Relaxed point defects in As8S9 (P2/c)

Each is one defect in a periodic cell, named by the atoms that it adds and removes. Nearby atoms may have rearranged, and its site needn't be the most stable one. Unless it was free, the lattice is the bulk crystal's, which may come from another functional.

One interstitial Li atom (As32LiS36, charge +1), relaxed in r2SCAN+rVV10:
69
Lattice="7.829 0 8.9054 1.9837 9.7436 -8.9626 -1.9837 9.7436 8.9626" pbc="T T T"
As 1.3 12.221 -4.862
S 2.488 6.319 -3.311
As 4.255 9.986 -2.91
S 3.018 11.37 -1.651
As 6.467 10.033 -1.635
As 1.842 5.638 -1.271
As 1.827 15.374 -1.164
As 0.306 7.653 -0.694
As 4.356 12.875 -0.642
As 0.386 17.474 -0.626
S 3.809 8.102 -0.189
S 5.883 11.373 0.093
As 5.365 6.615 0.522
S 1.571 2.785 1.184
S 1.554 12.618 1.203
S 6.699 8.12 1.53
As 3.254 9.461 1.521
S -0.208 5.41 1.83
S -0.329 15.2 1.977
S 4.388 5.446 2.193
S 4.498 15.176 2.265
S 9.137 10.568 2.527
As 5.458 9.492 2.801
S 2.037 8.119 2.883
S 2.11 17.802 2.866
As 1.116 3.999 3.013
As 1.031 13.775 3.059
S 7.323 13.267 3.219
As 3.418 6.604 3.872
As 3.495 16.367 3.908
As -0.728 12.13 4.064
S 2.832 1.566 4.303
S 2.802 11.281 4.302
S 4.929 8.14 4.54
S 5.017 17.91 4.558
As 8.477 7.306 4.778
As 4.349 3.093 4.992
As 4.308 12.83 4.96
S 0.512 6.197 5.721
As 6.746 5.62 5.759
As 6.713 15.398 5.89
S 5.725 1.637 6.025
S 5.725 11.394 5.964
As 2.315 9.938 6.057
S -1.346 8.882 6.419
S 8.36 8.897 6.368
S 3.356 4.281 6.643
S 3.325 14.002 6.629
S 8.12 4.214 6.852
S 8.061 13.977 6.982
As 4.54 10.026 7.298
S 1.07 11.309 7.327
S 6.185 6.761 7.61
S 6.229 16.628 7.702
As 2.391 12.837 8.323
S 1.929 8.042 8.786
S 3.957 11.361 9.028
As 3.464 6.55 9.517
As 7.428 11.772 9.454
As 7.401 1.936 9.555
As 5.949 4.029 10.081
As 5.934 13.801 10.087
S 4.777 8.137 10.472
As 1.331 9.406 10.493
Li 7.297 7.935 11.21
S 7.168 10.554 11.339
As 3.534 9.506 11.777
S 5.278 13.121 12.134
As 6.525 7.222 13.836

One interstitial Li atom (As32LiS36, charge -1), relaxed in r2SCAN+rVV10:
69
Lattice="7.829 0 8.9054 1.9837 9.7436 -8.9626 -1.9837 9.7436 8.9626" pbc="T T T"
As 1.289 12.244 -4.916
S 2.531 6.274 -3.173
As 4.194 10.047 -2.839
S 0.572 8.842 -2.499
As 6.447 10.098 -1.645
S 2.992 11.483 -1.561
As 1.838 15.346 -1.417
As 1.814 5.592 -1.166
As 0.451 17.455 -0.732
As 0.274 7.616 -0.642
As 4.378 12.991 -0.623
S 3.816 8.103 -0.189
S 5.888 11.46 0.096
As 5.407 6.643 0.483
S 1.56 2.779 1.15
S 1.729 12.71 1.338
S 6.736 8.176 1.466
Li 2.319 16.23 1.457
As 3.248 9.422 1.553
S -0.231 5.458 1.856
S -0.21 15.196 2.127
S 4.525 5.443 2.182
S -0.484 10.525 2.405
S 4.373 15.464 2.362
S 9.11 10.594 2.47
As 5.49 9.522 2.763
S 2.107 8.027 2.899
As 1.105 4.027 2.959
S 7.306 13.287 3.167
As 1.122 13.732 3.248
S 2.029 17.87 3.319
As 3.553 6.599 3.873
As -0.679 12.035 4.055
S 2.75 1.562 4.336
S 2.886 11.247 4.338
As 3.412 16.479 4.382
S 5.056 8.156 4.514
As 8.574 7.264 4.814
S 4.978 17.991 4.766
As 4.262 3.119 4.929
As 4.387 12.824 4.963
S 0.421 6.25 5.483
As 6.828 5.569 5.72
As 6.624 15.487 5.821
S 5.834 11.368 5.902
S 5.666 1.713 5.988
As 2.447 9.876 6.109
S -1.347 8.904 6.348
S 3.341 4.346 6.588
S 3.399 13.94 6.693
S 8.006 13.999 6.847
S 8.149 4.154 6.871
As 4.709 9.983 7.292
S 1.2 11.224 7.398
S 6.2 6.699 7.54
S 6.266 16.627 7.733
As 2.532 12.743 8.392
S 1.937 7.955 8.672
S 4.143 11.299 9.026
As 3.479 6.49 9.343
As 7.382 1.97 9.5
As 7.656 11.798 9.492
As 5.968 4.083 10.042
As 6.1 13.785 10.086
S 4.82 8 10.242
As 1.357 9.205 10.618
As 3.56 9.264 11.707
S 5.366 13.071 12.081
As 6.387 7.298 13.679

One interstitial Li atom (As32LiS36, atomic moments summing to 0.5 μB), relaxed in r2SCAN+rVV10:
69
Lattice="7.829 0 8.9054 1.9837 9.7436 -8.9626 -1.9837 9.7436 8.9626" pbc="T T T"
As 1.305 12.209 -4.917
S 2.512 6.319 -3.228
As 4.232 10.037 -2.85
S 0.579 8.878 -2.496
As 6.476 10.086 -1.639
S 3.01 11.449 -1.589
As 1.808 15.344 -1.371
As 1.846 5.623 -1.199
As 0.383 17.455 -0.735
As 0.32 7.645 -0.636
As 4.388 12.949 -0.627
S 3.823 8.099 -0.185
S 5.914 11.44 0.087
As 5.409 6.633 0.486
S 1.567 2.826 1.143
S 1.711 12.673 1.347
Li 2.283 16.125 1.356
S 6.748 8.15 1.478
As 3.251 9.415 1.558
S -0.235 5.46 1.878
S -0.191 15.188 2.114
S 4.516 5.448 2.188
S -0.527 10.513 2.438
S 9.137 10.586 2.439
S 4.379 15.329 2.359
As 5.497 9.506 2.764
S 2.103 8.019 2.896
As 1.107 4.031 2.981
S 2.073 17.883 3.116
S 7.32 13.25 3.165
As 1.114 13.711 3.25
As 3.548 6.599 3.878
As -0.696 12.042 4.072
As 3.45 16.462 4.243
S 2.768 1.57 4.324
S 2.866 11.221 4.35
S 5.054 8.154 4.523
S 5.017 17.979 4.68
As 8.528 7.307 4.809
As 4.289 3.116 4.948
As 4.373 12.79 4.978
S 0.453 6.24 5.554
As 6.801 5.607 5.747
As 6.651 15.434 5.777
S 5.822 11.361 5.95
S 5.694 1.699 5.989
As 2.422 9.876 6.12
S -1.365 8.883 6.335
S 3.341 4.326 6.606
S 3.388 13.953 6.665
S 8.155 4.199 6.863
S 8.012 13.982 6.859
As 4.675 9.993 7.32
S 1.164 11.242 7.383
S 6.226 6.728 7.596
S 6.23 16.587 7.666
As 2.495 12.774 8.365
S 1.857 7.989 8.822
S 4.099 11.332 9.043
As 3.472 6.517 9.438
As 7.398 1.998 9.485
As 7.626 11.776 9.52
As 5.968 4.095 10.048
As 6.099 13.792 10.086
S 4.817 8.024 10.367
As 1.367 9.367 10.606
As 3.607 9.373 11.737
S 5.368 13.097 12.088
As 6.44 7.268 13.672
